Relaxed structures: amorphous Ge48As20Te32

A learned potential made each cell by melting and quenching, and DFT then relaxed it at 0 K.

A cell of the glass, with its volume free (20 As, 48 Ge and 32 Te atoms), relaxed in r2SCAN+rVV10:
100
Lattice="14.1696 0 0 0 14.1696 0 0 0 14.1696" pbc="T T T"
Ge 6.22 8.626 0.08
Te 9.324 14.15 0.261
Ge 13.873 8.37 0.429
Te 10.674 10.069 0.491
Ge 4.736 12.386 0.456
Ge 10.232 7.526 0.587
Ge 7.195 4.855 0.788
As 12.108 2.192 1.097
Ge 4.118 7.695 1.118
As 6.632 10.902 1.205
As 1.075 14.136 1.168
Ge 0.476 2.509 1.307
Te 3.261 3.7 1.902
Te 12.688 13.929 1.868
As 8.62 3.234 1.98
Ge 5.09 5.576 1.965
Te 13.25 5.513 2.127
As 8.06 12.963 2.151
Ge 10.916 6.709 2.845
As 4.533 13.243 2.757
Te 1.24 10.534 2.891
Ge 3.505 9.195 3.013
Ge 2.135 13.027 3.145
As 9.921 11.763 3.241
Ge 12.038 3.309 3.299
Ge 5.226 10.936 3.287
Ge 9.909 4.601 3.533
Te 7.881 7.899 3.494
Te 6.783 2.521 3.747
Ge 1.155 6.416 3.661
As 0.097 2.593 4.158
Ge 3.338 3.779 4.539
Ge 5.025 5.662 4.473
Ge 8.684 10.148 4.652
As 10.354 1.547 4.801
Ge 11.482 7.636 5.119
Te 13.968 8.182 5.23
Ge 10.467 13.3 5.204
Te 3.562 7.79 5.257
Te 13.018 12.622 5.331
As 1.135 4.471 5.388
Ge 6.494 10.87 5.417
Ge 2.015 14.016 5.504
Ge 7.117 6.362 5.588
Te 4.107 1.555 5.735
Ge 8.801 4.57 5.71
Te 6.606 13.374 5.93
Ge 13.92 0.87 6.004
Ge 8.174 2.16 6.052
Te 10.482 9.67 6.456
Ge 11.787 1.912 6.776
Te 2.534 11.829 6.769
Te 10.581 5.934 7.113
As 5.537 9.582 7.286
Ge 0.203 6.016 7.615
As 10.2 12.752 7.603
Ge 12.518 4.162 7.71
As 7.123 7.698 7.678
Ge 3.295 3.453 7.942
Ge 7.831 12.969 8.202
Te 5.917 4.062 8.355
As 5.126 6.527 8.615
As 10.737 0.753 8.661
Ge 0.465 1.551 8.706
Te 12.834 7.902 9.126
Ge 6.583 10.993 9.071
Te 13.128 11.704 9.24
Te 2.966 1.043 9.399
Ge 1.615 12.095 9.369
Ge 12.892 0.074 9.741
Te 1.829 5.264 9.698
Te 2.343 9.414 9.669
Te 7.457 0.853 9.834
As 4.743 12.28 10.075
Te 11.752 3.927 10.216
Ge 0.192 3.313 10.502
Ge 10.698 7.301 10.93
As 7.669 9.692 10.864
Ge 5.904 6.608 10.972
Ge 0.561 7.909 11.109
Te 10.225 11.998 11.062
Ge 3.881 10.502 11.525
Ge 6.478 13.275 11.474
Ge 8.199 5.754 11.625
Ge 5.618 8.849 11.898
Ge 11.137 9.655 12.034
Ge 2.808 0.711 12.165
Te 12.33 0.881 12.168
Te 4.624 4.725 12.262
As 8.04 11.539 12.435
Te 13.767 10.102 12.469
As 6.976 3.684 12.769
Te 1.502 2.923 12.907
Ge 1.235 12.972 13.004
Te 12.075 6.429 13.148
Te 5.43 0.52 13.473
Ge 11.656 12.859 13.567
Te 2.126 7.203 13.657
As 2.843 11.133 13.69
Ge 8.016 6.911 13.893

A cell of the glass, with its volume free (20 As, 48 Ge and 32 Te atoms), relaxed in r2SCAN+rVV10:
100
Lattice="14.0504 0 0 0 14.0504 0 0 0 14.0504" pbc="T T T"
Te 13.018 6.465 0.065
Ge 8.114 12.736 0.065
As 11.513 13.176 0.11
As 6.471 4.007 0.216
Ge 3.282 10.26 0.34
Ge 1.742 3.252 0.599
Ge 8.76 4.734 0.778
Te 8.628 7.354 0.755
Te 3.371 1.258 1.016
As 11.456 1.482 0.96
Ge 13.752 12.431 1.073
Te 2.312 7.978 1.267
Ge 13.878 9.917 1.509
As 4.898 7.487 1.594
Ge 5.403 2.612 1.937
Te 7.366 10.689 1.88
Te 11.233 10.14 2.033
Te 7.298 0.633 2.066
Te 3.478 12.043 2.352
Te 1.131 4.652 2.728
Ge 11.822 4.527 2.795
As 0.318 13.787 3.05
Ge 12.202 0.76 3.177
As 9.268 4.662 3.306
Ge 8.789 7.09 3.376
Ge 6.06 12.599 3.415
As 5.031 4.089 3.937
Ge 5.087 6.555 3.857
Ge 3.429 9.773 3.894
Te 10.255 13.098 3.892
Te 12.724 6.774 4.014
Ge 10.76 8.453 3.963
Te 0.714 9.874 4.207
Ge 2.717 4.415 4.803
As 6.976 7.795 4.849
Te 12.406 2.826 4.932
Te 3.258 0.718 5.036
Ge 0.197 12.305 5.035
As 2.963 6.902 5.08
Ge 8.159 3.791 5.385
As 6.172 2.262 5.463
Ge 11.837 11.699 5.575
Te 4.211 11.333 6.043
Ge 9.828 0.236 6.226
As 10.708 9.543 6.191
Ge 10.156 2.661 6.375
Ge 7.612 5.955 6.396
Ge 2.757 2.709 6.647
Ge 8.353 10.551 6.692
Ge 2.024 13.042 6.833
Te 7.353 13.92 6.834
Te 0.037 5.925 6.863
Ge 13.317 8.56 7.161
Te 9.937 6.424 7.391
Ge 3.804 7.116 7.379
Ge 5.032 3.063 7.619
As 11.485 13.105 7.642
Ge 5.659 5.508 7.823
Te 0.561 2.064 7.936
Ge 3.724 9.56 7.917
Te 1.236 10.291 8.375
As 9.844 11.541 8.545
Te 7.445 8.774 8.75
Te 2.03 5.828 8.801
Te 10.447 2.587 8.963
Ge 7.981 1.249 9.157
Ge 5.277 1.045 9.281
Te 12.288 7.992 9.746
Te 2.96 13.631 9.743
Ge 5.306 10.055 9.767
Ge 9.473 5.564 10.114
Te 6.721 5.222 10.235
Ge 5.848 12.533 10.174
Ge 11.241 10.347 10.294
Ge 1.591 1.801 10.408
Te 8.666 12.956 10.401
Te 13.515 4.561 10.688
Ge 0.805 8.524 10.69
As 13.181 11.778 10.74
As 3.423 3.519 10.905
Ge 8.512 7.891 11.153
Te 3.983 8.268 11.213
As 4.814 1.636 11.672
As 11.984 13.693 11.776
Ge 6.794 3.045 12.005
Ge 0.1 0.761 12.187
Ge 0.839 6.364 12.188
Te 9.085 1.747 12.377
Te 9.791 9.927 12.405
As 2.179 11.359 12.416
Ge 6.28 7.773 12.517
As 14.028 10.207 12.454
Ge 9.809 4.312 12.574
Ge 12.263 4.277 12.944
Ge 2.74 4.829 12.937
Te 5.637 12.386 12.87
As 1.461 13.366 13.659
Ge 5.005 5.913 13.752
Ge 13.515 2.393 13.927
Ge 5.713 9.84 13.949

A cell of the glass, with its volume free (20 As, 48 Ge and 32 Te atoms), relaxed in r2SCAN+rVV10:
100
Lattice="14.2017 0 0 0 14.2017 0 0 0 14.2017" pbc="T T T"
Ge 0.413 2.973 0.363
As 9.118 10.379 0.388
Ge 6.686 10.027 0.644
As 9.474 12.768 0.769
Te 4.22 6.829 1.223
Ge 12.059 7.899 1.172
As 4.656 0.301 1.336
Te 6.792 3.616 1.284
Ge 6.664 7.679 1.318
Ge 4.334 2.743 1.368
Ge 2.25 13.83 1.379
Te 11.513 5.153 1.475
Te 0.626 7.323 1.492
Ge 1.714 11.398 1.493
Te 13.295 11.451 1.856
Ge 14.094 4.78 2.063
Te 5.863 11.423 2.645
Te 11.356 1.122 2.863
Ge 8.264 12.562 2.883
As 2.87 10.152 3.218
Te 1.152 0.862 3.363
Ge 13.206 13.529 3.446
As 3.292 3.515 3.474
Ge 4.155 5.832 3.654
Ge 5.35 0.432 3.804
Ge 10.727 6.488 3.762
Te 7.536 7.928 3.753
Ge 7.304 3.378 3.936
Ge 0.731 8.653 3.938
As 7.799 0.466 4.021
As 14.144 4.359 4.504
Te 9.835 11.294 4.463
Ge 6.47 5.704 4.579
As 13.105 6.558 4.727
Ge 12.183 2.78 4.768
As 5.029 2.589 4.923
Ge 2.671 7.326 4.907
As 2.29 11.801 4.912
Te 10.015 4.232 5.154
Ge 4.409 13.013 5.458
Ge 13.004 12.868 5.818
As 4.372 8.867 5.938
Ge 8.485 13.232 6.137
Te 12.864 10.319 6.224
Te 6.31 11.347 6.595
As 0.34 0.378 6.804
Ge 2.649 10.343 6.86
As 11.031 13.882 6.855
As 12.48 1.77 7.032
Te 6.546 5.791 7.249
Te 2.166 6.035 7.187
As 3.633 0.163 7.337
Ge 2.628 3.203 7.252
Te 12.578 6.366 7.271
Te 9.973 7.331 7.37
Ge 0.639 8.985 7.512
Te 7.658 1.769 7.595
Ge 4.471 7.261 7.793
Ge 3.372 12.156 8.43
Te 0.365 3.685 8.647
Ge 5.497 0.761 9.033
As 5.73 12.054 9.1
Ge 11.765 13.128 9.099
Ge 14.129 13.942 9.133
Ge 10.674 8.809 9.422
Te 4.232 3.374 9.496
Te 10.837 3.775 9.495
Ge 8.965 1.932 9.844
Ge 0.324 10.057 9.754
Ge 12.174 10.755 9.779
Ge 1.429 12.21 9.883
Ge 4.216 8.036 10.175
Ge 0.407 1.796 10.382
As 8.48 9.19 10.464
Ge 5.848 9.944 10.546
Ge 10.132 14.122 10.68
Te 11.928 7.019 10.93
Te 2.04 6.871 11.226
Ge 2.745 2.142 11.357
Ge 12.553 2.739 11.359
Ge 8.178 6.944 11.524
As 8.236 12.807 11.485
Te 7.581 3.018 11.819
Ge 9.819 5.005 11.841
Te 5.62 6.464 11.778
Te 4.247 0.026 11.931
Ge 0.765 9.035 11.977
Ge 2.097 12.709 12.136
Ge 9.4 10.73 12.189
As 11.838 10.964 12.223
Te 13.654 4.673 12.682
Te 11.287 0.904 12.799
Ge 12.619 8.669 12.9
Te 4.965 10.913 13.004
Ge 2.267 10.582 13.374
Te 0.594 0.111 13.517
Te 2.845 3.784 13.581
As 7.685 13.813 13.682
Ge 8.835 1.903 13.999
Te 8.8 6.907 14.181

A cell of the glass, with its volume free (20 As, 48 Ge and 32 Te atoms), relaxed in r2SCAN+rVV10:
100
Lattice="14.1316 0 0 0 14.1316 0 0 0 14.1316" pbc="T T T"
As 4.767 5.045 0.11
Ge 4.279 12.895 0.075
Ge 6.568 10.118 0.177
Ge 4.423 1.217 0.307
Ge 6.996 4.006 0.324
Ge 8.964 9.479 0.395
Ge 0.67 5.077 0.473
Ge 1.02 2.574 0.667
Te 0.532 8.428 0.673
As 6.791 1.635 0.912
As 11.178 2.528 1.101
Te 6.522 12.409 1.33
Ge 10.473 6.217 1.367
Te 2.065 12.358 1.44
Ge 12.418 4.652 1.455
Te 13.242 0.985 1.582
Ge 2.985 8.209 1.708
Ge 8.29 5.162 2.126
Te 2.987 2.017 2.314
As 2.721 5.829 2.343
Te 12.063 11.831 2.43
Ge 10.183 10.01 2.47
Te 6.821 7.28 2.991
Ge 11.277 7.915 2.968
Ge 13.725 8.371 3.184
Te 8.975 0.038 3.37
Ge 6.781 1.666 3.437
Ge 10.355 2.226 3.427
Ge 3.111 9.472 3.843
As 8.355 3.558 3.996
Ge 13.197 4.74 3.986
Ge 4.525 6.257 4.026
Ge 0.901 6.406 4.029
Te 8.293 10.57 4.11
Te 4.666 11.568 4.186
Ge 0.821 10.018 4.556
As 0.834 12.452 4.818
Ge 11.546 13.017 4.936
Te 0.171 2.562 4.974
Ge 11.921 1.439 5.183
Ge 10.494 7.32 5.173
Te 4.94 4.078 5.309
Ge 5.918 0.166 5.432
Ge 8.055 6.896 5.409
As 4.042 8.041 5.619
As 11.421 5.113 5.744
Ge 9.798 11.522 5.975
Ge 2.962 12.161 6.06
Ge 7.376 4.564 6.183
As 1.925 6.927 6.309
Te 3.463 0.592 6.46
Te 11.433 9.4 6.513
As 0.608 8.975 6.774
Te 13.379 12.6 6.888
Te 7.264 1.741 7.288
Ge 8.095 13.078 7.276
Te 10.964 1.863 7.589
Te 7.509 8.194 7.621
As 12.739 5.82 7.679
Ge 2.46 10.322 7.813
Ge 7.404 5.544 8.526
Te 5.829 11.921 8.461
Ge 12.73 3.542 8.71
Te 1.067 2.652 8.811
Ge 9.842 9.093 8.92
Ge 5.107 1.822 9.095
Te 3.836 8.478 9.147
Ge 10.851 6.696 9.196
As 9.517 4.682 9.29
Te 9.704 12.549 9.367
Ge 1.829 6.635 9.465
Te 1.5 11.993 9.577
Te 5.003 4.625 9.889
Ge 3.845 13.382 9.894
Te 0.027 8.464 10.303
Ge 7.386 12.666 10.485
Te 7.679 8.75 10.882
As 12.513 6.578 11.112
Te 6.876 1.016 11.21
As 12.199 3.556 11.209
Te 11.407 1.038 11.27
Ge 0.514 3.167 11.333
Ge 11.408 10.063 11.353
Ge 4.257 11.861 11.917
Ge 6.602 10.872 11.967
As 1.496 5.276 12.095
As 2.83 9.864 12.133
As 3.573 1.666 12.179
Ge 3.722 4.131 12.196
Te 13.332 11.984 12.381
Te 8.788 4.068 12.516
As 1.228 1.261 12.723
Te 5.536 6.978 12.674
Ge 9.183 1.381 12.841
As 11.812 8.106 12.917
Te 9.668 11.444 12.978
As 9.54 7.322 13.454
Ge 1.164 10.821 13.702
Ge 4.372 8.965 13.936
Ge 11.611 13.36 14.066

A cell of the glass, with its volume free (20 As, 48 Ge and 32 Te atoms), relaxed in r2SCAN+rVV10:
100
Lattice="14.34 0 0 0 14.34 0 0 0 14.34" pbc="T T T"
Ge 4.248 1.368 0.161
Te 10.763 9.815 0.337
Te 14.095 12.258 0.301
As 10.086 6.475 0.629
Te 3.978 7.141 0.581
As 10.412 4.019 0.94
Te 10.476 14.179 1.351
Te 13.877 6.422 1.534
Te 6.461 0.721 1.662
Te 6.795 4.392 2.046
Ge 1.477 2.654 2.053
Ge 12.289 4.461 2.456
Ge 8.508 6.344 2.502
Te 2.627 0.356 2.631
Te 13.362 2.065 2.554
Ge 12.274 10.227 2.691
Te 6.878 8.402 2.773
Ge 10.903 12.44 3.204
Ge 4.71 2.02 3.271
Ge 4.703 6.368 3.516
Ge 6.37 13.259 3.692
Te 2.67 4.185 3.902
Ge 0.904 6.196 4.021
As 8.595 12.015 4.188
Te 2.593 8.094 4.288
Ge 0.176 14.091 4.274
Te 0.181 11.359 4.394
Te 4.464 11.579 4.419
Ge 9.858 6.224 4.562
Ge 8.415 9.579 4.55
As 11.648 4.615 4.787
Te 10.945 8.703 4.82
Te 8.273 1.96 4.934
Ge 5.937 0.894 5.082
Te 11.752 14.111 5.114
Ge 13.255 6.497 5.611
Ge 5.901 6.127 5.857
Ge 12.603 11.772 6.378
Ge 13.496 2.087 6.464
Ge 8.36 6.03 6.505
As 9.249 12.46 6.502
As 1.076 0.397 6.557
As 5.144 8.316 6.815
Ge 7.394 9.259 6.774
Ge 1.519 10.774 6.79
Ge 5.019 12.387 6.898
Ge 9.289 0.609 7.018
As 4.843 0.523 7.218
Te 4.924 4.071 7.224
Te 14.167 4.699 7.53
Ge 7.244 11.551 7.465
As 0.131 12.802 7.742
Te 14.094 8.972 7.812
Te 9.382 4.068 7.882
As 9.038 7.884 7.964
As 6.999 0.744 8.395
Te 12.054 1.487 8.629
As 3.533 11.438 8.634
Ge 7.004 3.274 8.683
Ge 2.04 8.228 8.945
Ge 1.554 5.728 9.214
As 5.12 7.93 9.228
Ge 7.425 7.185 9.689
Ge 3.312 3.986 9.786
As 7.522 11.294 9.849
As 3.108 13.643 9.773
Ge 5.277 10.287 9.912
Ge 13.75 13.414 10.161
Te 1.493 1.917 10.384
Ge 13.279 3.022 10.376
Ge 7.01 13.642 10.47
Ge 7.001 4.868 10.556
Te 12.311 11.1 10.754
Te 11.965 6.906 11.03
As 1.528 12.265 11.043
Te 9.356 0.156 11.207
As 10.956 4.463 11.209
Ge 0.063 5.913 11.305
Ge 9.868 11.863 11.583
Ge 4.783 13.957 11.592
Te 1.353 8.265 11.681
Ge 4.805 4.688 11.782
Te 8.522 8.457 11.773
Te 5.685 2.073 12.199
As 8.676 4.232 12.207
Ge 3.857 7.379 12.244
Te 4.507 10.046 12.412
Te 12.603 1.388 12.686
Ge 0.908 1.424 12.942
Ge 13.212 10.079 13.2
Ge 1.623 13.354 13.185
Ge 12.006 3.86 13.398
Ge 8.218 6.317 13.374
Ge 14.273 4.904 13.64
Ge 6.804 9.459 13.838
As 3.981 13.298 13.865
Ge 9.914 12.244 14.005
As 1.896 3.4 14.074
Ge 5.902 5.513 14.112
Te 7.276 12.08 14.093

A cell of the glass, with its volume free (20 As, 48 Ge and 32 Te atoms), relaxed in r2SCAN+rVV10:
100
Lattice="14.0845 0 0 0 14.0845 0 0 0 14.0845" pbc="T T T"
Te 2.891 6.176 0.022
Ge 5.537 12.787 0.007
Te 11.013 4.387 0.105
Te 3.486 11.137 0.106
Ge 11.935 13.777 0.661
Te 10.756 10.801 0.88
Ge 9.009 8.419 1.005
As 7.102 11.114 0.968
Ge 13.294 3.737 1.347
Te 13.197 7.499 1.307
Ge 2.511 0.73 1.373
Te 7.116 5.929 1.365
Ge 4.849 7.36 1.383
Ge 10.728 6.61 1.528
Te 9.153 0.382 1.551
Te 5.227 0.584 1.809
Ge 8.934 3.073 1.798
Ge 1.125 5.441 1.886
Ge 13.257 9.833 2.725
Ge 2.432 10.308 2.72
Te 2.706 3.132 2.769
Te 12.782 14.065 3.233
Te 8.788 9.003 3.648
Ge 13.189 2.639 3.662
Te 2.018 12.818 3.657
Ge 10.187 5.756 3.823
Ge 4.235 7.462 3.764
Ge 7.677 5.538 3.941
Ge 1.89 6.62 4.026
Te 6.89 3.036 4.061
Te 10.576 3.104 4.052
Te 4.798 10.005 4.062
Ge 4.644 13.122 4.119
Ge 10.227 12.846 4.179
Ge 11.347 9.205 4.31
Te 0.832 8.98 4.732
Ge 1.454 2.473 5.053
Ge 5.915 6.506 5.32
Te 12.018 6.793 5.348
Ge 9.063 0.453 5.82
Te 4.19 1.147 5.815
Te 7.463 12.356 5.795
Te 1.42 5.023 6.011
Te 11.486 11.185 6.182
Ge 7.272 2.272 6.684
As 9.033 8.351 6.707
As 6.591 8.316 6.835
Te 5.068 4.822 7.148
Ge 9.009 10.755 7.146
Te 9.32 4.14 7.373
Te 1.118 12.601 7.412
Te 13.157 2.809 7.65
As 10.474 0.022 7.835
As 1.948 8.249 7.822
As 13.623 8.731 8.045
Te 5.001 10.693 8.044
Ge 3.614 13.798 8.004
Ge 12.426 6.459 8.37
Ge 2.466 10.525 8.536
Ge 6.324 6.631 8.578
Ge 10.803 2.293 8.653
Ge 10.169 7.6 8.777
As 2.719 1.683 9.318
Ge 8.516 5.856 9.377
As 13.722 13.188 9.539
Ge 0.263 1.51 9.579
As 8.464 11.15 9.566
Ge 9.065 13.564 9.746
As 6.713 0.266 9.855
Ge 6.963 2.781 10.032
Te 1.798 5.061 10.079
Ge 2.545 7.514 10.124
Ge 6.049 11.445 10.412
Ge 4.987 7.369 10.492
Ge 13.428 8.898 10.456
Ge 9.847 9.289 10.542
As 11.798 10.678 11.015
As 2.686 10.84 10.96
As 10.703 2.524 11.141
As 3.204 0.397 11.332
Ge 13.192 2.842 11.403
Ge 4.893 3.531 11.354
Te 12.237 6.688 11.377
Ge 1.264 12.828 11.38
As 10.729 0.054 11.532
Ge 6.148 9.198 11.641
As 8.154 5.754 11.836
As 1.401 8.915 11.836
Ge 0.189 5.043 12.213
As 5.616 5.75 12.212
As 8.349 8.173 12.218
Ge 6.628 0.145 12.304
Te 2.895 2.463 12.942
Te 7.028 2.674 12.901
Ge 8.875 13.721 13.118
As 8.797 11.274 13.245
Ge 12.751 9.998 13.269
Te 0.169 12.3 13.715
Te 13.709 1.705 13.789
Ge 5.513 9.428 14.062
